Relaxed structures from a DFT study of anatase TiO2 with 3 Hf for Ti in 8 formula units; one quasi-random cell, stress-free

They can include metastable forms, forms that only their symmetry keeps from distorting, and reference structures, such as a clean host or a free molecule. Many lattices were held, and may come from another functional. Learned potentials proposed many of the starting structures, and made any amorphous part.

A crystal, started in the anatase structure (Hf3Ti5O16), relaxed in PBEsol with the lattice free:
{"group": "P2", "cell": {"a": 5.434, "b": 5.441, "c": 9.988, "beta": 90.21}, "sites": [["Hf", "1c", 0.5, 0.4938, 0], ["Hf", "2e", 0.2472, 0.7512, 0.7437], ["O", "2e", 0.0055, 0.4874, 0.3026], ["O", "2e", 0.0087, 0.0073, 0.2057], ["O", "2e", 0.2415, 0.2399, 0.0499], ["O", "2e", 0.2419, 0.7566, 0.9541], ["O", "2e", 0.2487, 0.2461, 0.4599], ["O", "2e", 0.2499, 0.7482, 0.5348], ["O", "2e", 0.4915, 0.4908, 0.2101], ["O", "2e", 0.4939, 0.0085, 0.3027], ["Ti", "1a", 0, 0.0032, 0], ["Ti", "1b", 0, 0.4859, 0.5], ["Ti", "1d", 0.5, 0.9969, 0.5], ["Ti", "2e", 0.2478, 0.2463, 0.2562]]}

A crystal, started in the anatase structure (Hf3Ti5O16), relaxed in r2SCAN+rVV10 with the lattice free:
{"group": "P2", "cell": {"a": 5.44, "b": 5.447, "c": 9.953, "beta": 90.2}, "sites": [["Hf", "1c", 0.5, 0.4935, 0], ["Hf", "2e", 0.2475, 0.7509, 0.7438], ["O", "2e", 0.005, 0.4871, 0.3019], ["O", "2e", 0.0087, 0.0066, 0.2063], ["O", "2e", 0.2416, 0.2398, 0.0491], ["O", "2e", 0.2421, 0.7562, 0.9548], ["O", "2e", 0.2488, 0.2461, 0.4603], ["O", "2e", 0.2496, 0.748, 0.5343], ["O", "2e", 0.4912, 0.4908, 0.2107], ["O", "2e", 0.4943, 0.0085, 0.302], ["Ti", "1a", 0, 0.0029, 0], ["Ti", "1b", 0, 0.4883, 0.5], ["Ti", "1d", 0.5, 0.9994, 0.5], ["Ti", "2e", 0.2476, 0.246, 0.2561]]}

A crystal, started in the anatase structure (Hf3Ti5O16), relaxed in LDA with the lattice free:
{"group": "P2", "cell": {"a": 5.394, "b": 5.401, "c": 9.909, "beta": 90.19}, "sites": [["Hf", "1c", 0.5, 0.4932, 0], ["Hf", "2e", 0.2476, 0.7508, 0.7435], ["O", "2e", 0.0053, 0.4868, 0.3026], ["O", "2e", 0.0086, 0.0068, 0.2056], ["O", "2e", 0.2413, 0.2395, 0.0502], ["O", "2e", 0.2419, 0.7564, 0.9544], ["O", "2e", 0.2489, 0.2461, 0.4602], ["O", "2e", 0.2494, 0.748, 0.5342], ["O", "2e", 0.4911, 0.4902, 0.2105], ["O", "2e", 0.4939, 0.0086, 0.3026], ["Ti", "1a", 0, 0.0025, 0], ["Ti", "1b", 0, 0.4897, 0.5], ["Ti", "1d", 0.5, 0.0008, 0.5], ["Ti", "2e", 0.2474, 0.2459, 0.2563]]}
